Relaxed structures: In0.25Al0.75As0.8125P0.1875/In0.3125Al0.375Ga0.3125As0.0625P0.9375 on GaAs(001)

Each layer is strained to the substrate's lattice, and an alloy is one quasirandom cell.

Bulk In0.3125Al0.375Ga0.3125As0.0625P0.9375, strained in its (001) plane (6 Al, 1 As, 5 Ga, 5 In and 15 P atoms), relaxed in r2SCAN+rVV10:
32
Lattice="7.9917 0 0 0 7.9917 0 0 0 11.0788" pbc="T T T"
Al 0.048 3.999 0.701
Ga 3.931 3.998 0.7
Al 0.06 7.988 0.698
Ga 3.93 7.989 0.696
P 5.995 3.998 1.877
P 5.991 7.989 1.904
P 1.978 3.996 2.097
P 1.996 7.989 2.124
Al 1.986 2.016 3.443
In 6.012 2.019 3.425
Ga 1.987 5.974 3.444
In 6.011 5.971 3.428
P 3.895 2.105 4.812
P 3.897 5.892 4.815
P 0.109 2.004 4.896
P 0.107 5.985 4.895
In 3.965 0.001 6.2
Al 0.056 3.997 6.228
Ga 3.93 3.999 6.227
Al 0.034 7.989 6.194
P 5.988 3.998 7.44
P 6.096 7.991 7.525
P 1.994 3.995 7.662
As 1.901 0.003 7.755
In 6.01 2.021 9.024
In 6.01 5.972 9.024
Al 1.987 2.059 9.073
Ga 1.99 5.934 9.067
P 0.104 2.014 10.489
P 3.899 2.005 10.459
P 0.103 5.977 10.484
P 3.9 5.986 10.456

A superlattice of the two layers (26 Al, 20 As, 8 Ga, 14 In and 28 P atoms), relaxed in r2SCAN:
96
Lattice="7.9917 0 0 0 7.9917 0 0 0 34.0322" pbc="T T T"
Al 4.026 4.003 0.748
In 0.014 7.978 0.745
In 7.961 4.013 0.761
Al 3.982 7.988 0.765
P 5.884 3.99 2.238
As 2.105 4.089 2.211
As 5.904 0.014 2.282
As 2.088 7.907 2.28
Al 5.945 5.936 3.621
Al 5.983 2.065 3.661
Al 2.038 5.965 3.72
In 1.995 2.033 3.758
As 7.961 5.876 5.022
P 7.857 2.114 5.11
As 4.12 2.01 5.234
As 4.022 5.975 5.153
In 7.956 0.016 6.534
Al 4.051 4.007 6.614
Al 7.919 3.971 6.57
Al 4.02 7.974 6.571
As 1.996 3.987 7.957
P 5.982 3.999 7.99
As 2.094 0.002 8.055
As 5.886 7.984 8.094
Al 2.049 2.027 9.437
Al 5.945 2.063 9.394
Al 5.952 5.923 9.386
Al 2.048 5.959 9.427
As 7.975 2.021 10.72
As 7.972 5.964 10.698
As 4.017 2.035 10.929
As 4.031 5.95 10.911
Al 4.033 7.983 12.309
In 7.94 7.976 12.304
Al 4.061 3.998 12.411
In 7.922 4.006 12.378
As 2.082 4.081 13.807
As 2.086 7.898 13.752
As 5.888 0.012 13.902
P 5.9 3.983 13.927
In 1.978 1.977 15.295
Al 5.995 2.033 15.315
Al 2.019 6.007 15.262
Al 5.957 5.958 15.268
As 0.004 6.005 16.645
P 7.898 1.989 16.74
As 3.976 5.995 16.723
As 4.066 1.996 16.81
Al 0.009 3.975 18.044
Al 7.99 0.022 18.09
Ga 3.962 4.014 18.163
Ga 3.985 7.973 18.177
P 6.022 4.013 19.334
P 6.012 7.978 19.404
P 1.971 0.005 19.498
P 1.946 3.989 19.465
Al 1.975 2.017 20.838
Ga 1.963 5.972 20.829
In 6.024 2.032 20.877
In 6.033 5.962 20.904
P 3.881 2.107 22.223
P 3.874 5.891 22.22
P 0.126 2.007 22.328
P 0.131 5.985 22.339
Al 0.043 0.001 23.625
In 3.954 0.001 23.62
Ga 3.919 4.001 23.644
Al 0.065 3.995 23.658
P 6.098 0 24.944
P 5.99 4.001 24.855
P 1.992 3.995 25.092
As 1.899 0.004 25.193
In 6.026 2.025 26.447
Al 1.985 2.066 26.5
Ga 1.987 5.928 26.499
In 6.025 5.97 26.45
P 0.115 2.029 27.937
P 3.904 2.012 27.86
P 0.112 5.967 27.937
P 3.905 5.983 27.864
Al 0.081 0.002 29.212
Ga 3.928 0.003 29.161
Ga 3.941 3.996 29.185
Al 0.065 3.998 29.266
P 5.978 0.008 30.353
P 5.969 3.991 30.402
P 2.034 0.005 30.632
P 2.042 3.995 30.643
In 5.951 1.984 31.919
In 5.947 6.012 31.89
Al 2.052 2.002 31.985
Ga 2.056 5.993 31.974
P 0.073 5.993 33.246
P 0.087 2.003 33.279
P 3.92 1.993 33.471
P 3.939 6.003 33.452
